Relaxed structures: Fd-3m NdPt2(111) on P-3m1 ZrSe2(0001)

4 cells of NdPt2(111) on 9 of ZrSe2(0001), with [01-1] along [11-20]; the film is strained by +4.0% and +4.0% in the plane and −3.3% along its normal. The learned potential PET-MAD placed the film on the substrate, for up to three pairs of terminations. DFT then relaxed up to 6 Å on each side of the interface, with the rest of the substrate held and the rest of the film rigid, and the same atoms of each slab alone.

The interface (24 Nd, 48 Pt, 72 Se and 36 Zr atoms), relaxed in r2SCAN+rVV10:
180
Lattice="11.3877 0 0 -5.6939 9.862 0 0 0 48" pbc="T T F"
Se 1.899 1.095 6.537
Se 5.695 1.095 6.537
Se 9.491 1.095 6.537
Se 0.001 4.383 6.537
Se 3.797 4.383 6.537
Se 7.593 4.383 6.537
Se -1.897 7.67 6.537
Se 1.899 7.67 6.537
Se 5.695 7.67 6.537
Zr 1.893 3.279 8.099
Zr 5.689 3.279 8.099
Zr 9.485 3.279 8.099
Zr -0.005 6.566 8.099
Zr 3.791 6.566 8.099
Zr 7.587 6.566 8.099
Zr -1.903 9.853 8.099
Zr 1.893 9.853 8.099
Zr 5.689 9.853 8.099
Se -0.002 2.193 9.657
Se 3.794 2.193 9.657
Se 7.59 2.193 9.657
Se -1.899 5.48 9.657
Se 1.897 5.48 9.657
Se 5.692 5.48 9.657
Se -3.797 8.768 9.657
Se -0.002 8.768 9.657
Se 3.794 8.768 9.657
Se 1.898 1.096 12.675
Se 5.694 1.096 12.675
Se 9.49 1.096 12.675
Se 0 4.383 12.675
Se 3.796 4.383 12.675
Se 7.592 4.383 12.675
Se -1.898 7.671 12.675
Se 1.898 7.671 12.675
Se 5.694 7.671 12.675
Zr 0 0 14.243
Zr 3.796 0 14.243
Zr 7.592 0 14.243
Zr -1.898 3.287 14.243
Zr 1.898 3.287 14.243
Zr 5.694 3.287 14.243
Zr -3.796 6.575 14.243
Zr 0 6.575 14.243
Zr 3.796 6.575 14.243
Se 0 2.192 15.81
Se 3.796 2.192 15.81
Se 7.592 2.192 15.81
Se -1.898 5.479 15.81
Se 1.898 5.479 15.81
Se 5.694 5.479 15.81
Se -3.796 8.766 15.81
Se 0 8.766 15.81
Se 3.796 8.766 15.81
Se 1.898 1.096 18.868
Se 5.694 1.096 18.868
Se 9.49 1.096 18.868
Se 0 4.383 18.868
Se 3.796 4.383 18.868
Se 7.592 4.383 18.868
Se -1.898 7.671 18.868
Se 1.898 7.671 18.868
Se 5.694 7.671 18.868
Zr 0 0 20.435
Zr 3.796 0 20.435
Zr 7.592 0 20.435
Zr -1.898 3.287 20.435
Zr 1.898 3.287 20.435
Zr 5.694 3.287 20.435
Zr -3.796 6.575 20.435
Zr 0 6.575 20.435
Zr 3.796 6.575 20.435
Se 0 2.192 22.003
Se 3.796 2.192 22.003
Se 7.592 2.192 22.003
Se -1.898 5.479 22.003
Se 1.898 5.479 22.003
Se 5.694 5.479 22.003
Se -3.796 8.766 22.003
Se 0 8.766 22.003
Se 3.796 8.766 22.003
Se 5.537 1.187 24.94
Se 9.645 1.184 24.944
Se 1.899 7.493 24.944
Se 1.902 1.136 25.027
Se 0.034 4.364 25.033
Se 3.764 4.361 25.026
Se 7.588 4.52 25.17
Se -2.018 7.606 25.17
Se 5.812 7.603 25.166
Zr 7.589 0.002 26.08
Zr 1.909 3.281 26.626
Zr -1.895 3.375 26.575
Zr 5.69 3.371 26.582
Zr -0.074 6.53 26.575
Zr 3.878 6.522 26.58
Zr -5.606 9.818 26.581
Zr -1.972 9.824 26.583
Zr 7.588 6.578 26.993
Se 7.597 1.939 27.965
Se 0.222 8.889 27.965
Se 3.585 8.889 27.958
Se 3.871 2.149 28.236
Se -0.07 2.151 28.223
Se 1.899 5.562 28.223
Se -1.749 5.393 28.465
Se 5.544 5.388 28.471
Se -3.791 8.942 28.472
Nd 5.089 8.018 30.149
Nd 7.586 3.677 30.163
Nd -1.285 8.025 30.163
Nd 1.895 3.291 30.257
Pt -0.727 1.782 30.588
Pt 4.524 1.776 30.593
Pt 1.889 6.316 30.589
Pt -3.786 6.571 30.698
Nd 1.91 9.856 30.86
Nd 1.899 0.109 31.467
Nd -0.852 4.872 31.458
Nd 4.65 4.877 31.469
Pt 6.198 2.429 32.683
Pt 8.984 2.426 32.674
Pt 0.493 7.444 32.674
Pt 3.315 7.441 32.669
Pt 4.704 9.845 32.668
Pt -0.902 9.855 32.681
Pt 0.458 2.453 32.938
Pt 3.341 2.455 32.941
Pt 7.598 4.931 32.882
Pt 1.9 4.952 32.938
Pt -2.369 7.392 32.882
Pt 6.172 7.395 32.873
Nd 1.911 9.856 34.406
Nd -0.956 4.938 34.626
Nd 4.775 4.941 34.631
Nd -3.787 9.834 34.63
Pt 7.593 3.204 34.956
Pt 1.902 3.284 35.035
Pt -0.876 8.259 34.955
Pt 4.679 8.256 34.952
Nd -0.946 1.643 35.471
Nd 4.748 1.643 35.471
Nd -3.793 6.574 35.471
Nd 1.901 6.574 35.471
Pt 1.905 1.648 37.134
Pt 7.599 1.648 37.134
Pt -2.368 4.107 37.127
Pt 0.475 4.109 37.133
Pt 3.326 4.107 37.127
Pt 6.169 4.109 37.133
Pt -0.942 6.579 37.134
Pt 4.752 6.579 37.134
Pt -5.215 9.038 37.127
Pt -2.372 9.04 37.133
Pt 0.479 9.038 37.127
Pt 3.322 9.04 37.133
Nd 4.741 1.64 38.816
Nd 10.435 1.64 38.816
Nd 1.894 6.571 38.816
Nd 7.588 6.571 38.816
Pt -0.947 4.928 39.273
Pt 4.747 4.928 39.273
Pt -3.793 9.86 39.273
Pt 1.9 9.86 39.273
Nd 1.892 3.286 40.525
Nd 7.585 3.286 40.525
Nd -0.955 8.217 40.525
Nd 4.739 8.217 40.525
Pt 0.429 0.844 41.365
Pt 3.354 0.847 41.371
Pt 6.123 0.844 41.365
Pt 9.048 0.847 41.371
Pt -0.954 3.244 41.368
Pt 4.74 3.244 41.368
Pt -2.418 5.775 41.365
Pt 0.507 5.778 41.371
Pt 3.276 5.775 41.365
Pt 6.201 5.778 41.371
Pt -3.801 8.175 41.368
Pt 1.893 8.175 41.368

The strained slab of Fd-3m NdPt2(111) alone (24 Nd and 48 Pt atoms), relaxed in r2SCAN+rVV10:
72
Lattice="11.3877 0 0 -5.6939 9.862 0 0 0 26.88" pbc="T T F"
Nd -0.322 4.517 7.053
Pt -0.871 2.418 8.929
Nd 7.295 3.453 8.923
Pt 1.226 5.967 8.914
Nd -1.447 8.441 8.974
Nd 2.129 2.922 9.133
Nd -5.312 9.321 9.15
Pt 7.561 6.582 9.212
Pt 4.929 1.568 9.298
Nd 4.381 5.871 9.484
Nd 1.953 9.719 9.78
Nd -1.115 5.01 10.223
Pt 8.922 2.459 11.278
Pt 0.431 7.436 11.266
Pt 10.274 0.07 11.42
Pt 1.951 4.965 11.429
Pt 6.09 7.425 11.395
Pt 3.2 7.531 11.409
Pt 4.804 0.009 11.515
Pt 6.19 2.418 11.52
Pt 0.406 2.458 11.467
Pt 7.442 4.948 11.452
Pt -2.457 7.416 11.506
Pt 3.437 2.464 11.573
Nd 1.891 0.033 12.77
Nd 4.733 4.923 12.971
Nd 7.554 0.025 13.149
Nd -0.912 4.918 13.294
Pt 1.877 3.307 13.606
Pt 7.667 3.294 13.599
Pt -0.899 8.162 13.598
Pt 4.744 8.222 13.593
Nd -0.944 1.646 14.074
Nd 4.75 1.646 14.074
Nd -3.791 6.577 14.074
Nd 1.903 6.577 14.074
Pt 1.906 1.651 15.737
Pt 7.6 1.651 15.737
Pt -2.366 4.11 15.731
Pt 0.476 4.112 15.736
Pt 3.328 4.11 15.731
Pt 6.17 4.112 15.736
Pt -0.941 6.582 15.737
Pt 4.753 6.582 15.737
Pt -5.213 9.041 15.731
Pt -2.371 9.043 15.736
Pt 0.481 9.041 15.731
Pt 3.323 9.043 15.736
Nd 4.743 1.643 17.42
Nd 10.436 1.643 17.42
Nd 1.895 6.574 17.42
Nd 7.589 6.574 17.42
Pt 1.902 0.001 17.877
Pt 7.596 0.001 17.877
Pt -0.945 4.932 17.877
Pt 4.749 4.932 17.877
Nd 1.893 3.289 19.129
Nd 7.587 3.289 19.129
Nd -0.954 8.22 19.129
Nd 4.74 8.22 19.129
Pt 0.431 0.847 19.969
Pt 3.355 0.85 19.975
Pt 6.125 0.847 19.969
Pt 9.049 0.85 19.975
Pt -0.952 3.247 19.971
Pt 4.742 3.247 19.971
Pt -2.416 5.778 19.969
Pt 0.508 5.781 19.975
Pt 3.278 5.778 19.969
Pt 6.202 5.781 19.975
Pt -3.799 8.178 19.971
Pt 1.895 8.178 19.971

The interface (24 Nd, 48 Pt, 72 Se and 36 Zr atoms), relaxed in r2SCAN+rVV10:
180
Lattice="11.3877 0 0 -5.6939 9.862 0 0 0 50.4" pbc="T T F"
Se 1.899 1.095 6.951
Se 5.695 1.095 6.951
Se 9.491 1.095 6.951
Se 0.001 4.383 6.951
Se 3.797 4.383 6.951
Se 7.593 4.383 6.951
Se -1.897 7.67 6.951
Se 1.899 7.67 6.951
Se 5.695 7.67 6.951
Zr 1.893 3.279 8.513
Zr 5.689 3.279 8.513
Zr 9.485 3.279 8.513
Zr -0.005 6.566 8.513
Zr 3.791 6.566 8.513
Zr 7.587 6.566 8.513
Zr -1.903 9.853 8.513
Zr 1.893 9.853 8.513
Zr 5.689 9.853 8.513
Se -0.002 2.193 10.071
Se 3.794 2.193 10.071
Se 7.59 2.193 10.071
Se -1.899 5.48 10.071
Se 1.897 5.48 10.071
Se 5.692 5.48 10.071
Se -3.797 8.768 10.071
Se -0.002 8.768 10.071
Se 3.794 8.768 10.071
Se 1.898 1.096 13.089
Se 5.694 1.096 13.089
Se 9.49 1.096 13.089
Se 0 4.383 13.089
Se 3.796 4.383 13.089
Se 7.592 4.383 13.089
Se -1.898 7.671 13.089
Se 1.898 7.671 13.089
Se 5.694 7.671 13.089
Zr 0 0 14.657
Zr 3.796 0 14.657
Zr 7.592 0 14.657
Zr -1.898 3.287 14.657
Zr 1.898 3.287 14.657
Zr 5.694 3.287 14.657
Zr -3.796 6.575 14.657
Zr 0 6.575 14.657
Zr 3.796 6.575 14.657
Se 0 2.192 16.225
Se 3.796 2.192 16.225
Se 7.592 2.192 16.225
Se -1.898 5.479 16.225
Se 1.898 5.479 16.225
Se 5.694 5.479 16.225
Se -3.796 8.766 16.225
Se 0 8.766 16.225
Se 3.796 8.766 16.225
Se 1.898 1.096 19.282
Se 5.694 1.096 19.282
Se 9.49 1.096 19.282
Se 0 4.383 19.282
Se 3.796 4.383 19.282
Se 7.592 4.383 19.282
Se -1.898 7.671 19.282
Se 1.898 7.671 19.282
Se 5.694 7.671 19.282
Zr 0 0 20.849
Zr 3.796 0 20.849
Zr 7.592 0 20.849
Zr -1.898 3.287 20.849
Zr 1.898 3.287 20.849
Zr 5.694 3.287 20.849
Zr -3.796 6.575 20.849
Zr 0 6.575 20.849
Zr 3.796 6.575 20.849
Se 0 2.192 22.417
Se 3.796 2.192 22.417
Se 7.592 2.192 22.417
Se -1.898 5.479 22.417
Se 1.898 5.479 22.417
Se 5.694 5.479 22.417
Se -3.796 8.766 22.417
Se 0 8.766 22.417
Se 3.796 8.766 22.417
Se 9.522 0.989 25.404
Se 0.092 4.332 25.427
Se 7.552 4.336 25.431
Se 1.932 1.019 25.516
Se 5.706 1.017 25.538
Se 3.826 4.315 25.508
Se 1.935 7.612 25.465
Se 5.708 7.606 25.454
Se -1.875 7.65 25.496
Zr 9.524 3.225 26.865
Zr 5.717 3.207 27.042
Zr 0.02 6.498 26.991
Zr 3.829 6.531 27.015
Zr 7.618 6.52 27.005
Zr 1.994 9.794 27.028
Zr 5.693 9.784 27.042
Zr 1.932 3.19 27.054
Zr -1.892 9.801 27.096
Se -0.092 2.184 28.606
Se 7.744 2.184 28.6
Se -1.861 5.287 28.589
Se 1.878 5.411 28.662
Se 5.778 5.41 28.666
Se -3.861 8.68 28.716
Se 0.124 8.684 28.688
Se 3.829 8.661 28.713
Se 3.827 2.155 28.805
Nd -1.853 7.472 30.412
Nd 1.629 1.117 30.637
Nd 6.03 1.117 30.642
Nd 3.829 5.754 30.852
Pt 3.824 0.702 32.508
Pt 2.469 3.256 32.504
Pt 5.186 3.259 32.504
Pt 9.552 0.52 32.644
Pt 7.906 2.949 32.576
Pt -0.262 2.979 32.597
Pt 0.994 5.521 32.553
Pt 6.683 5.515 32.559
Pt 2.474 7.982 32.573
Pt 5.193 7.976 32.564
Pt -3.403 8.248 32.613
Pt -0.302 8.274 32.595
Nd -1.866 5.475 33.719
Nd 0.951 0.66 34.074
Nd 6.707 0.671 34.07
Nd 3.822 5.611 34.155
Pt 3.817 2.28 34.64
Pt 9.51 2.305 34.618
Pt 0.955 7.171 34.638
Pt 6.676 7.174 34.642
Nd 0.931 3.942 35.15
Nd 6.726 3.948 35.148
Nd -1.856 8.774 35.143
Nd 3.832 8.863 35.178
Pt -0.448 1.447 36.775
Pt 2.405 1.449 36.782
Pt 5.245 1.447 36.775
Pt 8.099 1.449 36.782
Pt -1.872 3.918 36.781
Pt 3.821 3.918 36.781
Pt -3.295 6.378 36.775
Pt -0.442 6.38 36.782
Pt 2.398 6.378 36.775
Pt 5.252 6.38 36.782
Pt -4.719 8.849 36.781
Pt 0.974 8.849 36.781
Nd 0.974 3.911 38.457
Nd 6.668 3.911 38.457
Nd -1.873 8.842 38.457
Nd 3.821 8.842 38.457
Pt 0.974 0.626 38.954
Pt 6.668 0.626 38.954
Pt -1.873 5.557 38.954
Pt 3.821 5.557 38.954
Nd 3.821 2.268 39.457
Nd 9.515 2.268 39.457
Nd 0.974 7.199 39.457
Nd 6.668 7.199 39.457
Pt 0.977 2.268 41.114
Pt 6.671 2.268 41.114
Pt -0.454 4.734 41.111
Pt 2.404 4.737 41.104
Pt 5.24 4.734 41.111
Pt 8.098 4.737 41.104
Pt -1.869 7.199 41.114
Pt 3.824 7.199 41.114
Pt -3.301 9.665 41.111
Pt -0.443 9.668 41.104
Pt 2.393 9.665 41.111
Pt 5.251 9.668 41.104
Nd 3.822 2.278 42.888
Nd 9.516 2.278 42.888
Nd 0.975 7.209 42.888
Nd 6.669 7.209 42.888
Pt 0.99 3.936 43.261
Pt 6.684 3.936 43.261
Pt -1.857 8.867 43.261
Pt 3.837 8.867 43.261

The strained slab of Fd-3m NdPt2(111) alone (24 Nd and 48 Pt atoms), relaxed in r2SCAN+rVV10:
72
Lattice="11.3877 0 0 -5.6939 9.862 0 0 0 25.92" pbc="T T F"
Nd -1.792 8.274 6.401
Nd 6.933 0.549 7.191
Nd 0.882 0.553 7.187
Nd 3.892 5.382 7.191
Pt 3.867 0.538 8.384
Pt 9.569 0.451 8.618
Pt 2.493 2.953 8.569
Pt 5.258 2.961 8.571
Pt 2.548 7.873 8.624
Pt 5.247 7.916 8.611
Pt -3.407 7.989 8.57
Pt -0.189 8.039 8.585
Pt -0.236 2.859 8.716
Pt 7.985 2.85 8.719
Pt 1.215 5.358 8.679
Pt 6.543 5.368 8.671
Nd -1.813 5.391 9.234
Nd 1.127 0.537 10.398
Nd 6.614 0.563 10.398
Nd 3.885 5.335 10.39
Pt 3.872 2.045 10.734
Pt 9.567 2.098 10.755
Pt 1.043 7.069 10.758
Pt 6.713 7.079 10.759
Nd -1.81 8.46 11.194
Nd 3.879 8.706 11.235
Nd 0.844 3.89 11.273
Nd 6.924 3.904 11.278
Pt -0.39 1.291 12.92
Pt 2.463 1.292 12.927
Pt 5.303 1.291 12.92
Pt 8.157 1.292 12.927
Pt -1.814 3.761 12.926
Pt 3.879 3.761 12.926
Pt -3.237 6.222 12.92
Pt -0.384 6.223 12.927
Pt 2.457 6.222 12.92
Pt 5.31 6.223 12.927
Pt -4.661 8.692 12.926
Pt 1.032 8.692 12.926
Nd 1.032 3.754 14.602
Nd 6.726 3.754 14.602
Nd -1.815 8.685 14.602
Nd 3.879 8.685 14.602
Pt 1.032 0.47 15.099
Pt 6.726 0.47 15.099
Pt -1.815 5.401 15.099
Pt 3.879 5.401 15.099
Nd 3.879 2.111 15.602
Nd 9.573 2.111 15.602
Nd 1.032 7.042 15.602
Nd 6.726 7.042 15.602
Pt 2.462 4.58 17.249
Pt 8.156 4.58 17.249
Pt -0.385 9.511 17.249
Pt 5.309 9.511 17.249
Pt 1.035 2.112 17.259
Pt 6.729 2.112 17.259
Pt -0.396 4.578 17.256
Pt 5.298 4.578 17.256
Pt -1.812 7.043 17.259
Pt 3.882 7.043 17.259
Pt -3.243 9.509 17.256
Pt 2.451 9.509 17.256
Nd 3.88 2.122 19.033
Nd 9.574 2.122 19.033
Nd 1.033 7.053 19.033
Nd 6.727 7.053 19.033
Pt 1.048 3.78 19.406
Pt 6.742 3.78 19.406
Pt -1.799 8.711 19.406
Pt 3.895 8.711 19.406

The interface (24 Nd, 48 Pt, 72 Se and 36 Zr atoms), relaxed in r2SCAN+rVV10:
180
Lattice="11.3877 0 0 -5.6939 9.862 0 0 0 50.4" pbc="T T F"
Se 1.899 1.095 7.233
Se 5.695 1.095 7.233
Se 9.491 1.095 7.233
Se 0.001 4.383 7.233
Se 3.797 4.383 7.233
Se 7.593 4.383 7.233
Se -1.897 7.67 7.233
Se 1.899 7.67 7.233
Se 5.695 7.67 7.233
Zr 1.893 3.279 8.796
Zr 5.689 3.279 8.796
Zr 9.485 3.279 8.796
Zr -0.005 6.566 8.796
Zr 3.791 6.566 8.796
Zr 7.587 6.566 8.796
Zr -1.903 9.853 8.796
Zr 1.893 9.853 8.796
Zr 5.689 9.853 8.796
Se -0.002 2.193 10.353
Se 3.794 2.193 10.353
Se 7.59 2.193 10.353
Se -1.899 5.48 10.353
Se 1.897 5.48 10.353
Se 5.692 5.48 10.353
Se -3.797 8.768 10.353
Se -0.002 8.768 10.353
Se 3.794 8.768 10.353
Se 1.898 1.096 13.372
Se 5.694 1.096 13.372
Se 9.49 1.096 13.372
Se 0 4.383 13.372
Se 3.796 4.383 13.372
Se 7.592 4.383 13.372
Se -1.898 7.671 13.372
Se 1.898 7.671 13.372
Se 5.694 7.671 13.372
Zr 0 0 14.939
Zr 3.796 0 14.939
Zr 7.592 0 14.939
Zr -1.898 3.287 14.939
Zr 1.898 3.287 14.939
Zr 5.694 3.287 14.939
Zr -3.796 6.575 14.939
Zr 0 6.575 14.939
Zr 3.796 6.575 14.939
Se 0 2.192 16.507
Se 3.796 2.192 16.507
Se 7.592 2.192 16.507
Se -1.898 5.479 16.507
Se 1.898 5.479 16.507
Se 5.694 5.479 16.507
Se -3.796 8.766 16.507
Se 0 8.766 16.507
Se 3.796 8.766 16.507
Se 1.898 1.096 19.564
Se 5.694 1.096 19.564
Se 9.49 1.096 19.564
Se 0 4.383 19.564
Se 3.796 4.383 19.564
Se 7.592 4.383 19.564
Se -1.898 7.671 19.564
Se 1.898 7.671 19.564
Se 5.694 7.671 19.564
Zr 0 0 21.132
Zr 3.796 0 21.132
Zr 7.592 0 21.132
Zr -1.898 3.287 21.132
Zr 1.898 3.287 21.132
Zr 5.694 3.287 21.132
Zr -3.796 6.575 21.132
Zr 0 6.575 21.132
Zr 3.796 6.575 21.132
Se 0 2.192 22.699
Se 3.796 2.192 22.699
Se 7.592 2.192 22.699
Se -1.898 5.479 22.699
Se 1.898 5.479 22.699
Se 5.694 5.479 22.699
Se -3.796 8.766 22.699
Se 0 8.766 22.699
Se 3.796 8.766 22.699
Se 9.306 1.014 25.67
Se 5.619 1.06 25.697
Se 7.424 4.278 25.674
Se 1.753 1.146 25.776
Se -1.925 7.51 25.777
Se 5.439 7.524 25.768
Se -0.016 4.37 25.854
Se 3.568 4.375 25.898
Se 1.78 7.489 25.887
Zr 9.398 3.243 27.136
Zr 7.432 6.471 27.142
Zr -1.972 9.808 27.116
Zr 5.511 9.786 27.13
Zr 5.472 3.255 27.303
Zr 1.75 9.694 27.298
Zr 1.777 3.264 27.568
Zr -0.056 6.478 27.568
Zr 3.631 6.486 27.61
Se 7.508 2.139 28.69
Se -3.925 8.703 28.651
Se -0.23 2.007 28.928
Se -2.165 5.375 28.932
Se 3.697 1.926 28.985
Se 5.727 5.409 29.025
Se -0.283 8.806 28.983
Se 3.756 8.823 29.022
Se 1.76 5.388 29.299
Pt 4.463 6.971 30.738
Pt 1.502 2.035 30.763
Pt -1.302 6.887 30.766
Pt 7.17 1.979 30.984
Nd 4.089 3.914 31.08
Nd 1.638 8.109 31.062
Nd -1.594 3.46 31.189
Nd -4.149 8.572 31.441
Pt 2.887 1.149 32.942
Pt 0.042 1.24 32.943
Pt -1.365 8.534 32.938
Pt 1.538 3.607 33
Pt -2.714 6.035 32.952
Pt 0.096 6.142 32.995
Pt 2.962 6.089 32.975
Pt 5.782 6.096 32.966
Pt 4.349 8.551 32.968
Pt 8.579 1.116 33.062
Pt 5.75 1.197 33.066
Pt 7.183 3.62 33.067
Nd 4.361 3.59 34.537
Nd 1.456 8.602 34.519
Nd -1.352 3.626 34.578
Nd -4.21 8.553 34.663
Pt 4.271 0.292 35.083
Pt 10.097 0.325 35.087
Pt 1.51 5.277 35.085
Pt 7.21 5.331 35.091
Nd 1.507 1.988 35.566
Nd 7.198 1.978 35.643
Nd -1.336 6.914 35.57
Nd 4.326 6.905 35.562
Pt 4.358 1.979 37.241
Pt 10.052 1.979 37.241
Pt 0.095 4.441 37.242
Pt 2.935 4.439 37.236
Pt 5.789 4.441 37.242
Pt 8.629 4.439 37.236
Pt 1.511 6.91 37.241
Pt 7.205 6.91 37.241
Pt -2.752 9.372 37.242
Pt 0.088 9.37 37.236
Pt 2.942 9.372 37.242
Pt 5.782 9.37 37.236
Nd 1.509 1.979 38.936
Nd 7.203 1.979 38.936
Nd -1.338 6.91 38.936
Nd 4.356 6.91 38.936
Pt -1.335 3.62 39.437
Pt 4.359 3.62 39.437
Pt -4.182 8.551 39.437
Pt 1.512 8.551 39.437
Nd 4.359 0.337 39.824
Nd 10.053 0.337 39.824
Nd 1.512 5.268 39.824
Nd 7.206 5.268 39.824
Pt 1.527 0.365 41.603
Pt 7.22 0.365 41.603
Pt 0.11 2.779 41.601
Pt 2.912 2.798 41.606
Pt 5.804 2.779 41.601
Pt 8.606 2.798 41.606
Pt -1.32 5.296 41.603
Pt 4.373 5.296 41.603
Pt -2.737 7.71 41.601
Pt 0.065 7.729 41.606
Pt 2.957 7.71 41.601
Pt 5.759 7.729 41.606
Nd 4.336 0.362 43.023
Nd 10.03 0.362 43.023
Nd 1.489 5.293 43.023
Nd 7.183 5.293 43.023

The strained slab of Fd-3m NdPt2(111) alone (24 Nd and 48 Pt atoms), relaxed in r2SCAN+rVV10:
72
Lattice="11.3877 0 0 -5.6939 9.862 0 0 0 25.92" pbc="T T F"
Nd 9.824 1.933 6.793
Nd 1.229 4.7 6.835
Nd 6.907 4.78 6.943
Pt 4.673 6.827 7.021
Pt 1.283 1.81 7.061
Pt 6.983 1.855 7.148
Pt -1.582 4.691 7.34
Nd -4.49 8.677 7.51
Nd 1.312 8.579 8.402
Pt 2.791 6.006 9.051
Pt -0.092 6.078 9.129
Pt 4.273 8.509 9.134
Pt 5.478 1.076 9.247
Pt -2.989 6.16 9.193
Pt -1.627 8.481 9.182
Pt 2.65 0.941 9.272
Pt -0.065 1.05 9.282
Pt 8.495 1.101 9.274
Pt 1.378 3.42 9.299
Pt 6.964 3.415 9.41
Pt 5.566 6.055 9.362
Nd -1.598 3.655 10.43
Nd 4.214 3.598 10.53
Nd -4.371 8.353 10.934
Pt 1.339 5.157 11.302
Pt 9.917 0.24 11.352
Pt 4.121 0.252 11.356
Pt 7.065 5.201 11.393
Nd -1.091 7.042 11.725
Nd 3.724 7.045 11.696
Nd 7.01 1.47 11.798
Nd 1.321 1.909 11.896
Pt 4.19 1.886 13.503
Pt 9.884 1.886 13.503
Pt -0.073 4.348 13.504
Pt 2.767 4.346 13.498
Pt 5.621 4.348 13.504
Pt 8.461 4.346 13.498
Pt 1.343 6.817 13.503
Pt 7.037 6.817 13.503
Pt -2.92 9.278 13.504
Pt -0.08 9.277 13.498
Pt 2.774 9.278 13.504
Pt 5.614 9.277 13.498
Nd 1.341 1.885 15.198
Nd 7.035 1.885 15.198
Nd -1.506 6.816 15.198
Nd 4.188 6.816 15.198
Pt -1.503 3.527 15.699
Pt 4.191 3.527 15.699
Pt -4.349 8.458 15.699
Pt 1.344 8.458 15.699
Nd 4.191 0.243 16.086
Nd 9.885 0.243 16.086
Nd 1.344 5.174 16.086
Nd 7.038 5.174 16.086
Pt 1.359 0.272 17.865
Pt 7.053 0.272 17.865
Pt -0.058 2.686 17.863
Pt 2.744 2.705 17.868
Pt 5.636 2.686 17.863
Pt 8.438 2.705 17.868
Pt -1.488 5.203 17.865
Pt 4.206 5.203 17.865
Pt -2.905 7.617 17.863
Pt -0.103 7.636 17.868
Pt 2.789 7.617 17.863
Pt 5.591 7.636 17.868
Nd 4.169 0.268 19.285
Nd 9.862 0.268 19.285
Nd 1.321 5.199 19.285
Nd 7.015 5.199 19.285
